Relaxed surfaces of Sc4Pt3Cu (Pm)

Miller indices refer to the conventional cell with roughly a = 5.3 Å, b = 4.4 Å, c = 6.4 Å, beta = 90.4°. A slab's termination, or an adsorbate's site, needn't be the most stable one. Unless it was free, the lattice is the bulk crystal's, which may come from another functional.

A (012) slab (4 Cu, 12 Pt and 16 Sc atoms), relaxed in r2SCAN with the first 16 atoms held:
32
Lattice="5.2306 0 0 -0.0372 10.8563 0 0 0 23.6238" pbc="T T F"
Pt 2.559 2.989 6.417
Pt 1.525 8.31 6.411
Sc 1.596 0.305 6.461
Sc 2.523 5.735 6.471
Sc 0.015 3.468 6.974
Sc 4.084 8.958 7.028
Pt 4.313 0.884 7.139
Cu 5.125 6.348 7.169
Pt 1.458 4.883 8.789
Pt 2.495 10.376 8.877
Sc 2.597 2.31 8.981
Sc 1.51 7.733 8.974
Sc 5.229 0.005 9.538
Sc 4.076 5.473 9.593
Cu 5.199 2.871 9.746
Pt 4.211 8.262 9.695
Pt 1.445 1.328 11.407
Pt 2.529 6.825 11.492
Sc 1.499 4.178 11.604
Sc 2.575 9.619 11.59
Sc -0.012 7.33 12.118
Sc 4.055 1.913 12.17
Pt 4.204 4.699 12.293
Cu 5.167 10.167 12.307
Pt 1.484 8.748 13.959
Sc 1.468 0.717 14.111
Pt 2.425 3.378 14.079
Sc 2.624 6.136 14.114
Pt 4.147 1.22 14.699
Sc 5.138 3.877 14.685
Sc 4.082 9.358 14.676
Cu -0.02 6.742 14.764

A (012) slab with O added as an adsorbate (8 Cu, 1 O, 24 Pt and 32 Sc atoms), relaxed in r2SCAN with the first 32 atoms held:
65
Lattice="10.4612 0 0 -0.0372 10.8563 0 0 0 23.6238" pbc="T T F"
Pt 2.559 2.989 6.417
Pt 7.79 2.989 6.417
Pt 1.525 8.31 6.411
Pt 6.756 8.31 6.411
Sc 1.596 0.305 6.461
Sc 6.826 0.305 6.461
Sc 2.523 5.735 6.471
Sc 7.754 5.735 6.471
Sc 0.015 3.468 6.974
Sc 5.245 3.468 6.974
Sc 4.084 8.958 7.028
Sc 9.314 8.958 7.028
Pt 4.313 0.884 7.139
Pt 9.544 0.884 7.139
Cu 5.125 6.348 7.169
Cu 10.356 6.348 7.169
Pt 1.458 4.883 8.789
Pt 6.689 4.883 8.789
Pt 2.495 10.376 8.877
Pt 7.726 10.376 8.877
Sc 2.597 2.31 8.981
Sc 7.827 2.31 8.981
Sc 1.51 7.733 8.974
Sc 6.741 7.733 8.974
Sc 5.229 0.005 9.538
Sc 10.46 0.005 9.538
Sc 4.076 5.473 9.593
Sc 9.306 5.473 9.593
Cu 5.199 2.871 9.746
Cu 10.429 2.871 9.746
Pt 4.211 8.262 9.695
Pt 9.441 8.262 9.695
Pt 1.437 1.318 11.406
Pt 6.678 1.328 11.396
Pt 2.543 6.83 11.539
Pt 7.748 6.827 11.484
Sc 1.48 4.205 11.565
Sc 6.706 4.169 11.629
Sc 2.576 9.6 11.589
Sc 7.818 9.627 11.589
Sc -0.003 7.321 12.12
Sc 4.053 1.867 12.158
Sc 9.273 1.916 12.176
Pt 4.161 4.639 12.24
Sc 5.221 7.302 12.154
Pt 9.418 4.697 12.266
Cu 5.184 10.133 12.257
Cu 10.405 10.148 12.289
Pt 2.318 3.242 13.94
Pt 1.511 8.71 13.952
Pt 6.716 8.762 13.976
Sc 1.421 0.658 14.118
Sc 6.692 0.721 14.092
Pt 7.63 3.432 14.105
Sc 7.891 6.158 14.091
Sc 2.699 6.009 14.306
Sc 4.09 9.413 14.626
Pt 4.116 1.225 14.705
Pt 9.338 1.227 14.706
Sc 10.33 3.868 14.657
Sc 9.282 9.362 14.651
Sc 5.004 3.919 14.785
Cu 0.016 6.734 14.772
Cu 5.328 6.918 14.956
O 4.187 5.529 15.537

A (012) slab with O added as an adsorbate (8 Cu, 1 O, 24 Pt and 32 Sc atoms), relaxed in r2SCAN with the first 32 atoms held:
65
Lattice="10.4612 0 0 -0.0372 10.8563 0 0 0 23.6238" pbc="T T F"
Pt 4.161 1.241 6.425
Pt 9.392 1.241 6.425
Sc 5.144 3.903 6.448
Sc 10.375 3.903 6.448
Cu 5.204 6.762 6.355
Cu 10.435 6.762 6.355
Sc 4.076 9.375 6.445
Sc 9.307 9.375 6.445
Sc 1.485 0.741 7.022
Sc 6.715 0.741 7.022
Sc 2.613 6.156 7.027
Sc 7.844 6.156 7.027
Pt 2.431 3.401 7.061
Pt 7.662 3.401 7.061
Pt 1.481 8.766 7.172
Pt 6.712 8.766 7.172
Pt 4.211 4.734 8.839
Pt 9.441 4.734 8.839
Cu 5.162 10.199 8.789
Cu 10.392 10.199 8.789
Sc 4.076 1.945 8.942
Sc 9.306 1.945 8.942
Sc 5.192 7.333 8.997
Sc 10.422 7.333 8.997
Sc 1.51 4.205 9.561
Sc 6.741 4.205 9.561
Sc 2.56 9.638 9.554
Sc 7.79 9.638 9.554
Pt 1.458 1.355 9.746
Pt 6.689 1.355 9.746
Pt 2.495 6.848 9.657
Pt 7.726 6.848 9.657
Cu 5.204 2.903 11.431
Cu 10.443 2.901 11.391
Pt 4.175 8.31 11.415
Pt 9.425 8.282 11.439
Sc 4.072 5.505 11.529
Sc 5.231 0.046 11.619
Sc 10.451 0.025 11.605
Sc 9.311 5.49 11.557
Sc 7.835 2.347 12.146
Sc 1.513 7.735 12.145
Sc 6.705 7.737 12.108
Sc 2.605 2.334 12.165
Pt 6.674 4.917 12.348
Pt 2.488 10.414 12.262
Pt 7.718 10.39 12.267
Pt 1.468 4.888 12.372
Pt 4.317 0.933 14.014
Pt 9.498 0.892 14.002
Cu 10.367 6.362 13.97
Cu 5.173 6.464 13.976
Sc 4.091 9.022 14.084
Sc 9.34 8.974 14.098
Sc 10.437 3.446 14.152
Sc 5.195 3.586 14.291
Sc 7.797 5.806 14.631
Pt 6.79 8.428 14.637
Sc 1.549 0.304 14.667
Sc 6.818 0.365 14.697
Pt 7.783 3.046 14.694
Pt 1.542 8.323 14.693
Pt 2.421 2.821 14.769
Sc 2.513 5.661 14.808
O 4.314 5.11 15.183

A (012) slab with OH added as an adsorbate (8 Cu, 1 H, 1 O, 24 Pt and 32 Sc atoms), relaxed in r2SCAN with the first 32 atoms held:
66
Lattice="10.4612 0 0 -0.0372 10.8563 0 0 0 23.6238" pbc="T T F"
Pt 2.559 2.989 6.417
Pt 7.79 2.989 6.417
Pt 1.525 8.31 6.411
Pt 6.756 8.31 6.411
Sc 1.596 0.305 6.461
Sc 6.826 0.305 6.461
Sc 2.523 5.735 6.471
Sc 7.754 5.735 6.471
Sc 0.015 3.468 6.974
Sc 5.245 3.468 6.974
Sc 4.084 8.958 7.028
Sc 9.314 8.958 7.028
Pt 4.313 0.884 7.139
Pt 9.544 0.884 7.139
Cu 5.125 6.348 7.169
Cu 10.356 6.348 7.169
Pt 1.458 4.883 8.789
Pt 6.689 4.883 8.789
Pt 2.495 10.376 8.877
Pt 7.726 10.376 8.877
Sc 2.597 2.31 8.981
Sc 7.827 2.31 8.981
Sc 1.51 7.733 8.974
Sc 6.741 7.733 8.974
Sc 5.229 0.005 9.538
Sc 10.46 0.005 9.538
Sc 4.076 5.473 9.593
Sc 9.306 5.473 9.593
Cu 5.199 2.871 9.746
Cu 10.429 2.871 9.746
Pt 4.211 8.262 9.695
Pt 9.441 8.262 9.695
Pt 1.435 1.315 11.404
Pt 6.676 1.323 11.4
Pt 2.536 6.824 11.528
Pt 7.752 6.821 11.48
Sc 1.49 4.199 11.569
Sc 6.711 4.167 11.629
Sc 2.575 9.603 11.585
Sc 7.81 9.618 11.593
Sc 4.048 1.882 12.15
Sc -0.008 7.311 12.124
Sc 5.22 7.306 12.15
Sc 9.274 1.901 12.176
Pt 4.185 4.674 12.309
Pt 9.416 4.678 12.263
Cu 5.177 10.141 12.269
Cu 10.408 10.133 12.28
Pt 2.333 3.267 13.968
Pt 1.511 8.708 13.958
Pt 6.716 8.743 13.982
Sc 1.424 0.669 14.11
Sc 6.7 0.699 14.097
Pt 7.632 3.406 14.112
Sc 7.895 6.144 14.087
Sc 2.665 6.056 14.218
Sc 4.075 9.401 14.624
Sc 9.294 9.355 14.646
Pt 4.129 1.225 14.69
Pt 9.347 1.221 14.716
Sc 5.056 3.842 14.73
Sc 10.342 3.875 14.655
Cu 0.023 6.725 14.78
Cu 5.303 6.889 14.924
O 4.138 5.459 15.777
H 3.925 5.526 16.715

A (012) slab with OH added as an adsorbate (8 Cu, 1 H, 1 O, 24 Pt and 32 Sc atoms), relaxed in r2SCAN with the first 32 atoms held:
66
Lattice="10.4612 0 0 -0.0372 10.8563 0 0 0 23.6238" pbc="T T F"
Pt 4.161 1.241 6.425
Pt 9.392 1.241 6.425
Sc 5.144 3.903 6.448
Sc 10.375 3.903 6.448
Cu 5.204 6.762 6.355
Cu 10.435 6.762 6.355
Sc 4.076 9.375 6.445
Sc 9.307 9.375 6.445
Sc 1.485 0.741 7.022
Sc 6.715 0.741 7.022
Sc 2.613 6.156 7.027
Sc 7.844 6.156 7.027
Pt 2.431 3.401 7.061
Pt 7.662 3.401 7.061
Pt 1.481 8.766 7.172
Pt 6.712 8.766 7.172
Pt 4.211 4.734 8.839
Pt 9.441 4.734 8.839
Cu 5.162 10.199 8.789
Cu 10.392 10.199 8.789
Sc 4.076 1.945 8.942
Sc 9.306 1.945 8.942
Sc 5.192 7.333 8.997
Sc 10.422 7.333 8.997
Sc 1.51 4.205 9.561
Sc 6.741 4.205 9.561
Sc 2.56 9.638 9.554
Sc 7.79 9.638 9.554
Pt 1.458 1.355 9.746
Pt 6.689 1.355 9.746
Pt 2.495 6.848 9.657
Pt 7.726 6.848 9.657
Cu 5.22 2.879 11.448
Cu 10.442 2.896 11.395
Pt 4.181 8.303 11.417
Pt 9.425 8.281 11.441
Sc 4.064 5.48 11.537
Sc 5.242 0.033 11.611
Sc 10.457 0.026 11.607
Sc 9.303 5.484 11.556
Sc 2.615 2.336 12.15
Sc 1.506 7.744 12.143
Sc 6.72 7.754 12.09
Sc 7.84 2.347 12.156
Pt 2.501 10.417 12.254
Pt 7.728 10.392 12.27
Pt 1.461 4.892 12.369
Pt 6.647 4.904 12.368
Cu 5.164 6.508 13.846
Pt 9.51 0.909 14.003
Pt 4.343 0.957 13.989
Cu 10.4 6.362 13.978
Sc 4.087 9.029 14.092
Sc 9.34 8.977 14.099
Sc 10.438 3.472 14.158
Sc 5.21 3.579 14.337
Sc 7.801 5.823 14.609
Sc 1.574 0.323 14.652
Sc 6.83 0.374 14.687
Pt 2.438 2.871 14.718
Pt 7.772 3.064 14.716
Sc 2.602 5.725 14.726
Pt 1.554 8.304 14.711
Pt 6.775 8.402 14.654
O 4.251 4.887 15.721
H 4.723 5.323 16.439

A (012) slab with OH added as an adsorbate (8 Cu, 1 H, 1 O, 24 Pt and 32 Sc atoms), relaxed in r2SCAN with the first 32 atoms held:
66
Lattice="10.4612 0 0 -0.0372 10.8563 0 0 0 23.6238" pbc="T T F"
Pt 4.161 1.241 6.425
Pt 9.392 1.241 6.425
Sc 5.144 3.903 6.448
Sc 10.375 3.903 6.448
Cu 5.204 6.762 6.355
Cu 10.435 6.762 6.355
Sc 4.076 9.375 6.445
Sc 9.307 9.375 6.445
Sc 1.485 0.741 7.022
Sc 6.715 0.741 7.022
Sc 2.613 6.156 7.027
Sc 7.844 6.156 7.027
Pt 2.431 3.401 7.061
Pt 7.662 3.401 7.061
Pt 1.481 8.766 7.172
Pt 6.712 8.766 7.172
Pt 4.211 4.734 8.839
Pt 9.441 4.734 8.839
Cu 5.162 10.199 8.789
Cu 10.392 10.199 8.789
Sc 4.076 1.945 8.942
Sc 9.306 1.945 8.942
Sc 5.192 7.333 8.997
Sc 10.422 7.333 8.997
Sc 1.51 4.205 9.561
Sc 6.741 4.205 9.561
Sc 2.56 9.638 9.554
Sc 7.79 9.638 9.554
Pt 1.458 1.355 9.746
Pt 6.689 1.355 9.746
Pt 2.495 6.848 9.657
Pt 7.726 6.848 9.657
Cu 5.223 2.89 11.397
Cu 10.45 2.885 11.411
Pt 4.185 8.28 11.436
Pt 9.414 8.291 11.426
Sc 0.013 0.028 11.617
Sc 5.243 0.026 11.617
Sc 4.035 5.477 11.589
Sc 9.32 5.489 11.559
Sc 2.638 2.308 12.106
Sc 1.483 7.724 12.113
Sc 6.719 7.752 12.119
Sc 7.859 2.342 12.154
Pt 6.667 4.91 12.328
Pt 2.506 10.387 12.277
Pt 7.738 10.409 12.261
Pt 1.439 4.882 12.398
Cu 5.131 6.386 13.948
Pt 4.33 0.899 14.018
Pt 9.537 0.912 14.011
Cu 10.378 6.38 13.988
Sc 4.091 8.99 14.096
Sc 9.302 8.984 14.092
Sc -0.006 3.485 14.175
Sc 5.258 3.489 14.159
Pt 2.558 3.021 14.587
Sc 7.75 5.767 14.638
Pt 1.494 8.412 14.625
Sc 6.826 0.333 14.68
Sc 1.596 0.37 14.671
Pt 7.787 3.022 14.721
Pt 6.752 8.342 14.685
Sc 2.535 5.833 15.013
O 2.716 5.535 16.836
H 2.72 5.266 17.751

A (012) slab with C added as an adsorbate (1 C, 8 Cu, 24 Pt and 32 Sc atoms), relaxed in r2SCAN with the first 32 atoms held:
65
Lattice="10.4612 0 0 -0.0372 10.8563 0 0 0 23.6238" pbc="T T F"
Pt 2.559 2.989 6.417
Pt 7.79 2.989 6.417
Pt 1.525 8.31 6.411
Pt 6.756 8.31 6.411
Sc 1.596 0.305 6.461
Sc 6.826 0.305 6.461
Sc 2.523 5.735 6.471
Sc 7.754 5.735 6.471
Sc 0.015 3.468 6.974
Sc 5.245 3.468 6.974
Sc 4.084 8.958 7.028
Sc 9.314 8.958 7.028
Pt 4.313 0.884 7.139
Pt 9.544 0.884 7.139
Cu 5.125 6.348 7.169
Cu 10.356 6.348 7.169
Pt 1.458 4.883 8.789
Pt 6.689 4.883 8.789
Pt 2.495 10.376 8.877
Pt 7.726 10.376 8.877
Sc 2.597 2.31 8.981
Sc 7.827 2.31 8.981
Sc 1.51 7.733 8.974
Sc 6.741 7.733 8.974
Sc 5.229 0.005 9.538
Sc 10.46 0.005 9.538
Sc 4.076 5.473 9.593
Sc 9.306 5.473 9.593
Cu 5.199 2.871 9.746
Cu 10.429 2.871 9.746
Pt 4.211 8.262 9.695
Pt 9.441 8.262 9.695
Pt 1.439 1.323 11.402
Pt 6.686 1.332 11.402
Pt 2.531 6.81 11.494
Pt 7.738 6.835 11.477
Sc 1.483 4.198 11.615
Sc 6.734 4.163 11.578
Sc 2.574 9.592 11.601
Sc 7.807 9.623 11.594
Sc -0.024 7.349 12.121
Sc 4.047 1.86 12.18
Sc 9.296 1.954 12.17
Pt 4.167 4.582 12.156
Sc 5.194 7.283 12.23
Pt 9.421 4.757 12.327
Cu 5.194 10.115 12.276
Cu 10.397 10.176 12.309
Pt 1.487 8.784 13.98
Sc 1.438 0.768 14.1
Sc 6.688 0.779 14.116
Pt 2.407 3.425 14.078
Pt 7.679 3.404 14.075
Sc 7.546 6.197 14.105
Pt 6.76 8.958 14.085
Sc 2.843 6.21 14.156
C 5.106 6.144 14.263
Pt 9.378 1.285 14.712
Sc 5.157 4.005 14.652
Sc 10.366 3.961 14.689
Cu 10.434 6.783 14.714
Sc 9.309 9.423 14.709
Sc 4.049 9.578 14.695
Pt 4.105 1.346 14.764
Cu 5.441 7.433 15.562
